Relaxed point defects in Al2GeZnP4 (I-4)

Each is one defect in a periodic cell, named by the atoms that it adds and removes. Nearby atoms may have rearranged, and its site needn't be the most stable one. Unless it was free, the lattice is the bulk crystal's, which may come from another functional.

One interstitial P atom (Al12Ge6P25Zn6, charge +2, atomic moments summing to 0.5 μB), relaxed in r2SCAN:
49
Lattice="2.7231 -8.1692 -5.455 2.7231 8.1692 -5.455 8.1692 -2.7231 5.455" pbc="T T T"
Al 5.468 -0.041 -10.841
Al 5.439 -2.746 -8.258
Zn 8.173 -0.025 -8.16
P 4.128 1.339 -6.896
P 6.762 -1.363 -6.845
P 4.311 -3.914 -6.51
Al 8.164 -2.698 -5.484
Ge 5.446 0.021 -5.499
Ge 10.829 -0.002 -5.386
Ge 5.571 -5.478 -5.322
Al 2.71 -2.634 -5.304
P 4.117 4.128 -4.167
P 4.131 -6.801 -4.064
P 12.196 -4.114 -4.093
P 9.512 -1.362 -4.062
P 6.785 1.372 -4.147
P 6.928 -4.13 -4.023
P 4.125 -1.256 -4.031
Zn 5.465 -2.747 -2.767
Al 8.144 0.035 -2.792
Zn 5.454 2.759 -2.816
Al 8.27 -5.511 -2.662
Al 2.75 -5.437 -2.75
Zn 10.889 -2.715 -2.748
Al 2.731 0.068 -2.676
Zn 10.926 -8.136 -1.731
P 6.827 -1.372 -1.452
P 9.5 1.437 -1.479
P 6.78 4.166 -1.484
P 6.849 -6.851 -1.375
P 4.08 -4.054 -1.405
P 9.581 -4.087 -1.357
P 1.372 -1.332 -1.385
P 4.095 1.453 -1.391
P 9.393 -9.635 -1.234
Al 10.969 0.084 -0.17
Ge 8.182 2.873 -0.196
Al 5.45 -5.441 -0.053
Ge 8.099 -2.771 -0.125
Ge 2.749 -2.692 -0.058
Al 5.418 -0.053 -0.124
P 9.562 -1.415 1.15
P 6.885 1.385 1.161
P 6.822 -4.057 1.317
P 4.06 -1.321 1.308
P 9.507 -6.831 1.382
P 8.906 0.624 1.574
Al 5.432 -2.686 2.604
Zn 8.197 -5.383 2.676

One interstitial Zn atom (Al12Ge6P24Zn7, charge +2), relaxed in r2SCAN:
49
Lattice="2.7231 -8.1692 -5.455 2.7231 8.1692 -5.455 8.1692 -2.7231 5.455" pbc="T T T"
Al 5.445 2.726 -8.163
Al 5.421 -2.745 -8.089
Zn 8.169 0.001 -8.147
P 4.067 -4.132 -6.8
P 6.781 -1.345 -6.814
P 4.108 1.328 -6.826
Al 8.139 -2.734 -5.451
Ge 5.429 -0.023 -5.453
Al 2.733 -8.061 -5.422
Ge 5.433 -5.446 -5.434
Ge 10.885 -0.003 -5.443
Al 8.169 2.705 -5.436
P 6.779 -4.102 -4.081
P 12.205 -4.13 -4.103
P 4.095 -1.366 -4.085
P 9.549 -1.375 -4.101
P 6.763 1.335 -4.094
P 4.095 4.095 -4.095
P 4.122 -6.779 -4.034
Al 8.116 -0.072 -2.797
Al 2.739 0.015 -2.785
Al 8.125 -5.454 -2.711
Zn 5.451 -2.721 -2.73
Zn 10.835 -2.694 -2.665
Zn 5.443 2.626 -2.669
Al 8.174 5.434 -2.709
P 9.497 -9.517 -1.353
P 4.097 -4.086 -1.367
P 9.496 -4.098 -1.359
P 6.815 -1.383 -1.358
P 9.428 1.329 -1.359
P 6.773 4.073 -1.389
P 6.815 -6.833 -1.334
P 1.434 -1.352 -1.321
P 4.021 1.343 -1.34
Zn 10.877 2.705 -0.06
Al 10.875 -5.457 0.013
Ge 2.864 -2.721 0.027
Ge 8.153 -2.743 -0.01
Al 10.855 -0.122 0.003
Al 5.434 -0.018 0.003
Ge 8.002 2.687 0.005
P 9.513 -6.842 1.388
P 6.811 -4.068 1.38
P 4.089 -1.356 1.425
P 9.464 -1.403 1.39
P 6.768 1.341 1.413
Zn 8.163 -5.452 2.666
Zn 8.148 -0.013 2.741

One interstitial Al atom (Al13Ge6P24Zn6, charge +3), relaxed in r2SCAN:
49
Lattice="2.7231 -8.1692 -5.455 2.7231 8.1692 -5.455 8.1692 -2.7231 5.455" pbc="T T T"
Al 5.475 -2.722 -8.178
Al 5.413 2.728 -8.18
P 4.055 -4.077 -6.868
P 6.789 -1.321 -6.83
P 4.107 1.345 -6.809
Ge 5.255 -5.467 -5.464
Ge 5.453 0.016 -5.463
Al 2.746 2.711 -5.456
Al 8.196 -2.549 -5.433
P 6.798 -4.136 -4.146
P 4.132 -1.367 -4.118
P 6.812 1.331 -4.087
P 4.098 4.12 -4.1
P 4.061 -6.819 -4.048
P 12.279 -4.064 -4.037
P 9.59 -1.309 -4.038
Zn 5.458 2.732 -2.857
Al 2.689 -0.068 -2.824
Zn 5.453 -8.161 -2.729
Zn 5.389 -2.67 -2.655
Zn 10.909 -2.708 -2.71
Al 8.186 0.022 -2.718
Al 8.16 -5.452 -2.606
P 4.066 -4.095 -1.372
P 9.529 -4.048 -1.368
P 1.396 -1.36 -1.369
P 6.866 -1.397 -1.386
P 9.571 1.374 -1.384
P 9.465 -9.549 -1.345
P 6.805 -6.846 -1.349
P 4.02 1.358 -1.347
P 6.876 4.086 -1.306
Al 5.442 2.715 -0.069
Ge 8.176 -8.151 0.016
Al 5.447 -5.443 0.003
Al 10.875 -5.444 -0.002
Ge 2.725 -2.736 -0.034
Ge 8.176 -2.741 0.002
Al 5.43 -0.166 -0.007
Al 0.007 -0.005 -0.011
Ge 8.363 2.732 0.018
P 6.808 1.398 1.322
P 9.517 -6.81 1.365
P 6.836 -4.083 1.364
P 4.022 -1.403 1.381
P 9.506 -1.367 1.351
Al 5.478 -2.697 2.648
Zn 8.202 -5.424 2.717
Zn 8.18 -0.114 2.795

One interstitial Al atom (Al13Ge6P24Zn6, charge +2, atomic moments summing to 0.4 μB), relaxed in r2SCAN:
49
Lattice="2.7231 -8.1692 -5.455 2.7231 8.1692 -5.455 8.1692 -2.7231 5.455" pbc="T T T"
Al 5.471 -2.707 -8.178
Al 5.411 2.716 -8.181
P 4.041 -4.044 -6.877
P 6.797 -1.324 -6.821
P 4.1 1.345 -6.801
Ge 5.256 -5.449 -5.469
Ge 5.451 0.01 -5.46
Al 8.203 -2.558 -5.422
Al 2.734 2.703 -5.447
P 4.047 -6.829 -4.056
P 6.828 -4.103 -4.12
P 12.289 -4.052 -4.051
P 4.123 -1.355 -4.098
P 6.818 1.334 -4.094
P 4.084 4.113 -4.097
P 9.602 -1.301 -4.046
Zn 5.451 2.723 -2.856
Al 2.687 -0.056 -2.792
Zn 5.45 -8.16 -2.732
Zn 5.39 -2.691 -2.68
Zn 10.912 -2.712 -2.714
Al 8.181 0.01 -2.72
Al 8.176 -5.441 -2.615
P 9.49 -9.527 -1.366
P 6.813 -6.837 -1.356
P 4.061 -4.098 -1.376
P 9.542 -4.051 -1.357
P 1.382 -1.375 -1.371
P 6.857 -1.411 -1.389
P 9.564 1.348 -1.378
P 4.044 1.338 -1.349
P 6.852 4.094 -1.321
Al 5.433 2.715 -0.062
Ge 8.191 -8.145 0.007
Al 5.451 -5.442 -0.001
Al 10.887 -5.432 0.002
Ge 2.716 -2.745 -0.029
Ge 8.177 -2.741 0.001
Al 5.43 -0.172 -0.015
Ge 8.346 2.726 0.021
P 6.789 1.37 1.329
P 9.528 -6.803 1.366
P 6.834 -4.084 1.37
P 4.024 -1.412 1.38
P 9.509 -1.376 1.365
Zn 8.186 -5.444 2.723
Al 5.479 -2.7 2.667
Zn 8.196 -0.071 2.768
Al 8.174 -2.721 5.434

One interstitial Ge atom (Al12Ge7P24Zn6, charge +4), relaxed in r2SCAN:
49
Lattice="2.7231 -8.1692 -5.455 2.7231 8.1692 -5.455 8.1692 -2.7231 5.455" pbc="T T T"
Zn 8.159 0.005 -8.182
Al 5.398 2.739 -8.17
Al 5.476 -2.722 -8.144
P 4.02 -4.101 -6.892
P 6.796 -1.321 -6.814
P 4.119 1.357 -6.778
Ge 5.183 -5.494 -5.467
Ge 5.469 0.02 -5.457
Al 2.726 8.161 -5.452
Al 8.219 -2.496 -5.399
Al 2.752 2.722 -5.449
P 6.821 -4.182 -4.216
P 4.137 -1.386 -4.154
P 6.838 1.324 -4.074
P 4.088 4.142 -4.089
P 4.029 -6.827 -4.023
P 12.306 -4.04 -3.986
P 9.615 -1.285 -3.997
Al 2.669 -0.103 -2.889
Zn 5.461 2.736 -2.927
Zn 10.924 -2.691 -2.676
Al 8.215 0.044 -2.689
Al 8.15 -5.464 -2.599
Zn 5.337 -2.615 -2.615
P 6.79 -6.855 -1.353
P 4.065 -4.094 -1.368
P 9.528 -4.054 -1.386
P 6.879 -1.398 -1.403
P 1.405 -1.339 -1.365
P 9.604 1.406 -1.374
P 9.428 -9.575 -1.322
P 3.965 1.318 -1.319
P 6.933 4.138 -1.236
Ge 5.446 2.703 -0.156
Ge 8.162 -8.136 0.027
Al 10.861 -5.456 -0.024
Al 5.452 -5.439 -0.001
Ge 8.169 -2.763 -0.025
Ge 2.721 -2.731 -0.036
Al 5.417 -0.21 -0.011
Ge 8.436 2.765 0.049
P 9.498 -1.382 1.312
P 6.794 1.427 1.271
P 9.52 -6.804 1.359
P 6.844 -4.087 1.353
P 4 -1.406 1.388
Al 5.489 -2.691 2.599
Zn 8.222 -5.406 2.703
Zn 8.201 -0.219 2.822

One interstitial Ge atom (Al12Ge7P24Zn6, charge +2), loosely relaxed in r2SCAN:
49
Lattice="2.7231 -8.1692 -5.455 2.7231 8.1692 -5.455 8.1692 -2.7231 5.455" pbc="T T T"
Al 5.538 -2.642 -8.155
P 4.16 1.294 -6.903
P 4.127 -4.102 -6.803
P 6.83 -1.296 -6.805
Al 2.832 2.68 -5.608
Ge 5.485 -5.505 -5.461
Ge 5.449 -0.002 -5.461
Al 8.14 -2.703 -5.441
Ge 10.839 0.004 -5.419
Al 2.742 8.121 -5.433
P 4.103 -6.801 -4.106
P 6.8 -4.133 -4.102
P 12.192 -4.115 -4.102
P 4.109 -1.366 -4.109
P 9.523 -1.351 -4.064
P 6.78 1.355 -4.114
P 4.109 4.125 -4.149
Al 2.744 -5.437 -2.771
Zn 5.45 -2.75 -2.759
Al 8.123 -0.009 -2.754
Zn 5.403 2.698 -2.801
Zn 5.467 -8.142 -2.749
Al 8.173 -5.447 -2.705
Zn 10.869 -2.727 -2.739
Al 2.752 -0.035 -2.727
P 6.683 4.143 -1.477
P 6.832 -6.828 -1.373
P 4.074 -4.077 -1.399
P 9.513 -4.061 -1.373
P 1.372 -1.379 -1.39
P 6.812 -1.398 -1.397
P 4.087 1.362 -1.401
P 9.464 1.388 -1.409
P 9.368 -9.664 -1.249
Ge 8.056 2.864 -0.18
Ge 2.757 -2.707 -0.058
Al 5.446 -0.039 -0.051
Al 5.439 -5.45 -0.03
Al 10.854 -5.434 0.005
Ge 8.115 -2.753 -0.036
P 9.537 -1.415 1.315
P 4.052 -1.344 1.332
P 6.834 1.38 1.327
P 9.499 -6.832 1.36
P 6.807 -4.084 1.361
Ge 9.352 1.175 1.473
Al 5.39 -2.731 2.645
Zn 8.172 -5.439 2.711
Zn 8.07 -0.283 3.003

One interstitial Ge atom (Al12Ge7P24Zn6, charge +3, atomic moments summing to 0.5 μB), relaxed in r2SCAN:
49
Lattice="2.7231 -8.1692 -5.455 2.7231 8.1692 -5.455 8.1692 -2.7231 5.455" pbc="T T T"
Al 5.481 -2.713 -8.167
Al 5.408 2.728 -8.177
P 4.045 -4.063 -6.875
P 6.794 -1.315 -6.821
P 4.11 1.348 -6.798
Ge 5.222 -5.466 -5.463
Ge 5.456 0.017 -5.46
Al 2.744 2.707 -5.451
Al 8.208 -2.527 -5.419
P 6.791 -4.117 -4.135
P 4.128 -1.365 -4.122
P 6.823 1.327 -4.087
P 4.088 4.122 -4.096
P 4.046 -6.826 -4.042
P 12.293 -4.053 -4.026
P 9.606 -1.297 -4.026
Zn 5.451 2.724 -2.89
Al 2.661 -0.088 -2.84
Zn 5.452 -8.162 -2.731
Zn 5.364 -2.66 -2.652
Zn 10.917 -2.704 -2.702
Al 8.192 0.022 -2.71
Al 8.162 -5.454 -2.598
P 4.061 -4.096 -1.37
P 9.536 -4.05 -1.372
P 1.385 -1.369 -1.367
P 6.866 -1.407 -1.397
P 9.579 1.365 -1.38
P 9.474 -9.538 -1.344
P 6.804 -6.849 -1.348
P 3.983 1.327 -1.346
P 6.904 4.119 -1.301
Ge 5.439 2.712 -0.092
Ge 8.18 -8.143 0.019
Al 5.449 -5.443 0
Al 10.873 -5.441 -0.005
Ge 8.174 -2.75 -0.012
Ge 2.717 -2.741 -0.033
Al 5.425 -0.188 -0.012
Al 0.006 -0.004 -0.012
Ge 8.392 2.74 0.024
P 9.5 -1.377 1.341
P 6.82 1.379 1.327
P 9.522 -6.804 1.366
P 6.84 -4.084 1.357
P 4.016 -1.411 1.381
Al 5.503 -2.682 2.631
Zn 8.193 -5.432 2.715
Zn 8.207 -0.12 2.795

One interstitial Ge atom (Al12Ge7P24Zn6, charge +1, atomic moments summing to 0.4 μB), loosely relaxed in r2SCAN:
49
Lattice="2.7231 -8.1692 -5.455 2.7231 8.1692 -5.455 8.1692 -2.7231 5.455" pbc="T T T"
Al 5.468 -2.703 -8.174
P 4.185 1.244 -6.931
P 6.798 -1.348 -6.823
P 4.127 -4.106 -6.743
Al 2.882 2.628 -5.672
Ge 5.469 -0.019 -5.468
Ge 5.488 -5.478 -5.416
Al 2.702 -2.718 -5.411
Al 8.125 -2.685 -5.445
Ge 10.847 0.002 -5.413
Al 2.743 8.123 -5.422
P 4.07 4.117 -4.191
P 4.111 -6.811 -4.089
P 6.83 -4.12 -4.07
P 12.189 -4.13 -4.134
P 9.524 -1.353 -4.067
P 4.111 -1.346 -4.087
P 6.783 1.355 -4.096
Al 2.753 -5.444 -2.764
Zn 10.862 -2.766 -2.761
Zn 5.456 -2.744 -2.752
Zn 5.372 2.725 -2.817
Zn 5.455 -8.171 -2.724
Al 8.195 -5.468 -2.702
Al 2.752 0.004 -2.723
Al 8.14 -0.013 -2.738
Zn 10.883 2.728 -2.71
P 6.614 4.233 -1.527
P 6.827 -6.834 -1.365
P 4.084 -4.081 -1.394
P 9.526 -4.089 -1.354
P 1.382 -1.361 -1.394
P 6.813 -1.394 -1.388
P 9.5 1.329 -1.372
P 4.083 1.392 -1.384
P 9.395 -9.645 -1.251
Ge 7.998 2.883 -0.241
Ge 2.76 -2.702 -0.052
Al 5.454 -0.013 -0.053
Al 5.442 -5.454 -0.012
Ge 8.126 -2.759 -0.028
P 9.538 -1.389 1.302
P 4.063 -1.314 1.313
Ge 9.37 1.12 1.323
P 6.847 1.348 1.344
P 9.494 -6.833 1.386
P 6.798 -4.078 1.381
Al 5.384 -2.691 2.649
Zn 8.061 -0.175 3.023

P in place of one Zn atom (Al12Ge6P25Zn5, charge +3), loosely relaxed in r2SCAN:
48
Lattice="2.7231 -8.1692 -5.455 2.7231 8.1692 -5.455 8.1692 -2.7231 5.455" pbc="T T T"
Al 5.398 -2.702 -8.118
P 4.097 1.36 -6.851
P 4.062 -4.114 -6.838
P 6.764 -1.288 -6.818
Ge 5.427 -5.369 -5.455
Ge 5.348 -0.002 -5.465
Ge 10.883 0.005 -5.451
Al 8.083 -2.687 -5.447
P 4.132 -6.793 -4.124
P 6.789 -4.095 -4.084
P 12.23 -4.109 -4.115
P 4.098 -1.386 -4.094
P 9.523 -1.345 -4.112
P 6.736 1.417 -4.008
P 4.174 4.055 -4.012
Al 2.738 -5.443 -2.769
Al 2.714 -0.043 -2.799
Zn 5.439 -8.137 -2.726
Al 8.143 -5.448 -2.707
Zn 5.457 -2.718 -2.729
Zn 10.869 -2.732 -2.737
Al 8.207 -0.024 -2.655
P 5.451 2.725 -2.706
P 9.464 -9.553 -1.35
P 4.084 -4.082 -1.383
P 9.512 -4.078 -1.378
P 6.839 -1.4 -1.366
P 4.116 1.417 -1.437
P 6.78 4.036 -1.434
P 6.796 -6.827 -1.336
P 1.411 -1.378 -1.334
P 9.569 1.379 -1.339
Al 10.857 -5.463 -0.01
Al 5.484 -5.375 -0.002
Ge 2.821 -2.706 -0.025
Ge 8.189 -2.745 -0.012
Al 10.884 -0.078 0.009
Al 0.004 0.003 -0.009
Al 5.534 -0.012 -0.002
Ge 8.18 2.641 0.027
P 9.501 -6.828 1.371
P 6.861 -4.069 1.385
P 9.493 -1.394 1.381
P 4.065 -1.316 1.35
P 6.814 1.366 1.402
Al 5.465 -2.69 2.633
Zn 8.21 -5.438 2.735
Zn 8.14 -0.049 2.74

P in place of one Zn atom (Al12Ge6P25Zn5, charge +1), relaxed in r2SCAN:
48
Lattice="2.7231 -8.1692 -5.455 2.7231 8.1692 -5.455 8.1692 -2.7231 5.455" pbc="T T T"
Al 5.392 -2.68 -8.167
P 4.092 -4.103 -6.818
P 6.779 -1.336 -6.828
P 4.111 1.354 -6.814
Al 8.12 -2.727 -5.458
Ge 5.432 -0.003 -5.453
Ge 10.883 -0.005 -5.456
Al 2.726 2.725 -5.464
Ge 5.434 -5.422 -5.433
P 4.092 -6.801 -4.089
P 6.788 -4.1 -4.073
P 12.21 -4.081 -4.113
P 4.107 -1.35 -4.082
P 9.548 -1.381 -4.111
P 6.885 1.3 -4.082
P 4.037 4.219 -4.128
Al 2.728 0.01 -2.768
Zn 5.447 -8.162 -2.731
Al 2.72 -5.444 -2.738
Al 8.166 -5.449 -2.718
Zn 5.454 -2.715 -2.717
Zn 10.889 -2.724 -2.727
Al 8.21 -0.056 -2.698
P 5.44 2.693 -2.747
P 9.479 -9.535 -1.37
P 6.817 -6.826 -1.361
P 4.063 -4.066 -1.368
P 9.517 -4.074 -1.365
P 1.384 -1.34 -1.387
P 9.523 1.368 -1.377
P 6.81 4.04 -1.371
P 6.838 -1.389 -1.347
P 4.073 1.355 -1.315
Al 10.882 -5.452 0.006
Al 5.472 -5.414 -0.012
Ge 2.736 -2.681 -0.038
Ge 8.19 -2.733 0.007
Al 5.494 -0.019 0.032
Ge 8.168 2.67 0.006
P 9.504 -6.828 1.37
P 6.839 -4.07 1.374
P 4.06 -1.368 1.362
P 9.522 -1.36 1.363
P 6.828 1.364 1.397
Zn 8.18 -5.443 2.731
Al 5.438 -2.73 2.683
Zn 8.167 -0.028 2.748
Al 8.158 -2.717 5.443

P in place of one Zn atom (Al12Ge6P25Zn5, charge +2, atomic moments summing to 0.5 μB), loosely relaxed in r2SCAN:
48
Lattice="2.7231 -8.1692 -5.455 2.7231 8.1692 -5.455 8.1692 -2.7231 5.455" pbc="T T T"
Al 5.396 -2.689 -8.144
P 4.076 -4.107 -6.829
P 6.771 -1.31 -6.819
P 4.104 1.359 -6.831
Al 8.099 -2.713 -5.455
Ge 5.392 0.002 -5.454
Ge 10.884 0.002 -5.455
Ge 5.424 -5.397 -5.442
Al 2.722 2.684 -5.447
P 4.11 -6.799 -4.103
P 6.786 -4.1 -4.078
P 12.221 -4.093 -4.116
P 4.103 -1.365 -4.086
P 9.539 -1.369 -4.119
P 4.106 4.147 -4.07
P 6.825 1.35 -4.048
Al 2.728 -5.442 -2.753
Al 2.726 -0.011 -2.777
Zn 5.444 -8.151 -2.726
Al 8.155 -5.448 -2.713
Zn 5.455 -2.716 -2.724
Zn 10.882 -2.728 -2.733
Al 8.215 -0.045 -2.681
P 5.442 2.708 -2.735
P 9.469 -9.546 -1.363
P 4.072 -4.073 -1.376
P 9.516 -4.076 -1.373
P 1.398 -1.36 -1.362
P 6.841 -1.395 -1.359
P 4.094 1.391 -1.365
P 9.548 1.372 -1.356
P 6.788 4.026 -1.404
P 6.807 -6.824 -1.349
Al 10.871 -5.456 -0.002
Al 5.477 -5.393 -0.007
Ge 2.779 -2.692 -0.031
Ge 8.192 -2.738 -0.004
Al 5.512 -0.017 0.013
Ge 8.176 2.657 0.016
P 9.502 -6.825 1.371
P 6.848 -4.066 1.378
P 9.506 -1.379 1.377
P 4.063 -1.342 1.357
P 6.82 1.365 1.396
Zn 8.191 -5.438 2.732
Al 5.444 -2.715 2.659
Zn 8.15 -0.038 2.745
Al 8.166 -2.718 5.442

P in place of one Al atom (Al11Ge6P25Zn6, charge +2), relaxed in r2SCAN:
48
Lattice="2.7231 -8.1692 -5.455 2.7231 8.1692 -5.455 8.1692 -2.7231 5.455" pbc="T T T"
Al 5.439 -2.729 -8.191
Zn 8.197 -0.023 -8.122
P 4.156 1.412 -6.91
P 4.1 -4.102 -6.817
P 6.793 -1.367 -6.824
Al 8.181 -2.735 -5.459
Ge 5.51 0.017 -5.475
Al 8.187 2.671 -5.458
Ge 5.382 5.445 -5.465
Ge 5.457 -5.389 -5.439
Al 2.789 -2.704 -5.447
Al 13.556 -2.731 -5.437
Ge 10.906 -0.07 -5.442
P 6.811 -4.094 -4.066
P 12.222 -4.123 -4.085
P 9.538 -1.362 -4.071
P 4.113 -1.284 -4.106
P 6.778 1.365 -4.076
P 4.093 4.087 -4.085
P 4.056 -6.737 -3.989
Zn 5.446 -2.706 -2.789
Zn 10.894 -2.74 -2.756
Al 8.208 -5.45 -2.734
P 2.724 -5.444 -2.738
Al 2.712 0.035 -2.74
Al 8.141 -0.018 -2.737
Zn 5.419 2.721 -2.696
Zn 10.865 2.734 -2.674
Al 8.155 5.423 -2.742
P 4.016 -4.121 -1.454
P 9.522 -9.53 -1.382
P 6.796 -1.4 -1.369
P 1.366 -1.332 -1.359
P 9.472 1.372 -1.38
P 6.818 4.064 -1.37
P 6.887 -6.831 -1.343
P 9.535 -4.077 -1.338
P 4.029 1.374 -1.327
Ge 8.17 -2.721 -0.011
Al 5.439 -0.005 0.001
Al 10.871 0.056 -0.021
Ge 8.146 2.715 -0.006
P 6.826 -4.082 1.34
P 4.048 -1.395 1.342
P 9.524 -1.364 1.331
P 6.829 1.361 1.365
P 9.577 -6.867 1.452
Zn 8.182 -0.001 2.715

P in place of one Al atom (Al11Ge6P25Zn6, charge +1, atomic moments summing to 0.5 μB), loosely relaxed in r2SCAN:
48
Lattice="2.7231 -8.1692 -5.455 2.7231 8.1692 -5.455 8.1692 -2.7231 5.455" pbc="T T T"
Al 5.439 -2.723 -8.179
Zn 8.194 -0.022 -8.15
P 5.416 2.72 -8.213
P 4.105 -4.107 -6.814
P 6.792 -1.353 -6.815
P 4.138 1.382 -6.831
Ge 5.47 -5.425 -5.456
Al 2.765 -2.704 -5.461
Al 8.182 -2.724 -5.452
Al 8.162 2.679 -5.477
Ge 5.394 5.434 -5.465
Al 13.587 -2.717 -5.433
Ge 5.476 0.002 -5.446
Ge 10.915 -0.031 -5.435
P 6.806 -4.099 -4.077
P 12.23 -4.105 -4.077
P 4.103 -1.332 -4.082
P 9.548 -1.349 -4.069
P 6.787 1.354 -4.083
P 4.087 4.091 -4.078
P 4.119 -6.766 -4.044
Zn 5.439 -2.737 -2.76
Al 8.193 -5.452 -2.735
Zn 10.905 -2.716 -2.732
Al 2.714 0.011 -2.736
Al 8.151 -0.013 -2.73
Zn 5.447 2.729 -2.719
Zn 10.857 2.746 -2.693
Al 8.162 5.435 -2.744
P 9.523 -9.525 -1.371
P 6.864 -6.831 -1.355
P 4.006 -4.119 -1.429
P 9.527 -4.069 -1.359
P 6.803 -1.398 -1.371
P 1.362 -1.347 -1.356
P 4.063 1.371 -1.367
P 9.488 1.374 -1.37
P 6.824 4.073 -1.367
Ge 8.167 -2.727 -0.013
Al 5.443 -0.005 -0.006
Al 10.875 0.03 -0.003
Ge 8.158 2.724 0
P 6.807 -4.076 1.333
P 4.059 -1.395 1.339
P 9.512 -1.379 1.349
P 9.536 -6.782 1.406
P 6.829 1.365 1.365
Zn 8.177 -0.002 2.723

P in place of one Ge atom (Al12Ge5P25Zn6, charge +1), loosely relaxed in r2SCAN:
48
Lattice="2.7231 -8.1692 -5.455 2.7231 8.1692 -5.455 8.1692 -2.7231 5.455" pbc="T T T"
Al 5.413 -2.707 -8.185
P 4.107 -4.102 -6.819
P 6.729 -1.28 -6.759
P 4.166 1.287 -6.761
Ge 5.453 -5.445 -5.456
Al 2.737 -2.725 -5.465
P 5.45 0.006 -5.464
Al 8.175 -2.726 -5.428
P 4.109 -6.798 -4.098
P 6.788 -4.098 -4.08
P 12.237 -4.092 -4.109
P 9.571 -1.351 -4.067
P 4.183 -1.276 -4.148
P 6.722 1.284 -4.147
P 4.091 4.119 -4.081
Zn 5.443 -8.142 -2.712
Al 2.75 -5.462 -2.736
Al 8.171 -5.452 -2.734
Zn 10.905 -2.756 -2.708
Zn 5.467 -2.708 -2.731
Al 2.734 0.025 -2.745
Al 8.153 -0.033 -2.731
Zn 5.419 2.714 -2.739
Al 8.156 5.443 -2.735
P 9.508 -9.518 -1.379
P 6.836 -6.823 -1.357
P 4.058 -4.054 -1.382
P 9.506 -4.082 -1.355
P 1.394 -1.373 -1.395
P 4.066 1.373 -1.362
P 9.504 1.369 -1.391
P 6.813 4.061 -1.383
P 6.814 -1.377 -1.344
Ge 8.185 -8.173 0.002
Al 5.437 -5.446 -0.033
Ge 2.714 -2.714 -0.007
Ge 8.157 -2.741 0.005
Al 5.433 0.002 0.021
Al 10.875 -0.003 0.022
Ge 8.162 2.714 -0.008
P 9.526 -6.828 1.385
P 6.805 -4.088 1.374
P 4.04 -1.376 1.386
P 9.498 -1.383 1.369
P 6.827 1.376 1.372
Zn 8.172 -5.447 2.722
Zn 8.169 0.003 2.728
Al 8.177 -2.719 5.429

Zn in place of one P atom (Al12Ge6P23Zn7, charge +1), loosely relaxed in r2SCAN:
48
Lattice="2.7231 -8.1692 -5.455 2.7231 8.1692 -5.455 8.1692 -2.7231 5.455" pbc="T T T"
Al 5.452 -2.707 -8.198
Al 5.303 2.678 -8.034
Zn 8.315 -0.181 -7.935
P 4.174 -4.066 -6.818
P 6.745 -1.351 -6.771
P 4.024 1.31 -6.712
Ge 5.61 -5.395 -5.498
Al 2.8 -2.717 -5.445
Al 8.213 -2.681 -5.43
Ge 5.443 0.014 -5.386
Zn 4.156 -6.734 -4.211
P 6.873 -4.027 -4.075
P 9.578 -1.313 -4.063
P 6.834 1.37 -4.096
P 4.121 4.132 -4.084
P 12.153 -4.143 -4.044
P 4.12 -1.343 -4.032
Al 8.205 -5.415 -2.75
Zn 5.53 2.788 -2.778
Zn 5.48 -2.73 -2.718
Zn 10.858 -2.726 -2.684
Al 8.181 0.015 -2.721
Al 2.765 0.062 -2.717
P 4.184 1.437 -1.454
P 6.86 -6.77 -1.355
P 4.063 -4.084 -1.385
P 6.854 -1.379 -1.358
P 9.52 1.398 -1.353
P 6.847 4.131 -1.369
P 9.537 -9.457 -1.342
P 9.525 -4.093 -1.32
P 1.404 -1.291 -1.319
Al 5.474 0.042 -0.054
Ge 8.188 -8.138 0.043
Al 5.457 -5.418 0.008
Ge 2.715 -2.711 -0.003
Ge 8.203 -2.705 0.016
Ge 8.128 2.711 -0.014
Al 10.682 5.306 -0.019
Al 10.861 0.034 0.059
P 4.054 -1.309 1.32
P 9.58 -6.819 1.393
P 6.839 -4.035 1.377
P 9.507 -1.354 1.413
P 6.825 1.363 1.375
Al 5.465 -2.668 2.73
Zn 8.182 -5.409 2.758
Zn 8.214 0.059 2.76

Zn in place of one P atom (Al12Ge6P23Zn7, charge +3), loosely relaxed in r2SCAN:
48
Lattice="2.7231 -8.1692 -5.455 2.7231 8.1692 -5.455 8.1692 -2.7231 5.455" pbc="T T T"
Al 5.44 -2.723 -8.237
Al 5.296 2.844 -7.995
Zn 8.367 -0.239 -7.898
P 4.086 -4.094 -6.842
P 6.723 -1.376 -6.795
P 4.076 1.295 -6.816
Ge 5.696 -5.215 -5.668
Al 2.747 -2.684 -5.457
Al 8.195 -2.695 -5.442
Ge 5.435 0.012 -5.423
Ge 10.883 -0.009 -5.411
Al 8.163 2.728 -5.416
Ge 5.429 5.44 -5.443
Zn 4.26 -6.91 -4.217
P 12.158 -4.136 -4.07
P 4.109 -1.342 -4.073
P 9.544 -1.333 -4.062
P 6.778 1.345 -4.076
P 4.089 4.1 -4.104
P 6.812 -4.061 -4.041
Al 2.719 0.032 -2.789
Zn 5.489 2.789 -2.774
Al 8.195 -5.463 -2.735
Zn 5.437 -2.686 -2.716
Zn 10.84 -2.738 -2.719
Al 8.159 0.006 -2.723
P 9.505 -9.473 -1.372
P 9.501 -4.085 -1.357
P 6.832 -1.379 -1.37
P 1.428 -1.348 -1.37
P 4.093 1.372 -1.39
P 9.512 1.389 -1.384
P 6.815 4.095 -1.36
P 6.845 -6.793 -1.333
P 4.096 -4.047 -1.346
Al 10.612 5.176 -0.226
Ge 8.168 -2.723 -0.013
Al 5.495 0.01 -0.015
Al 10.871 0.011 -0.019
Ge 8.13 2.688 -0.032
P 9.556 -6.828 1.345
P 9.509 -1.37 1.338
P 4.042 -1.327 1.324
P 6.831 -4.05 1.372
P 6.832 1.362 1.373
Zn 8.163 -5.438 2.723
Al 5.433 -2.707 2.714
Zn 8.191 -0.018 2.691
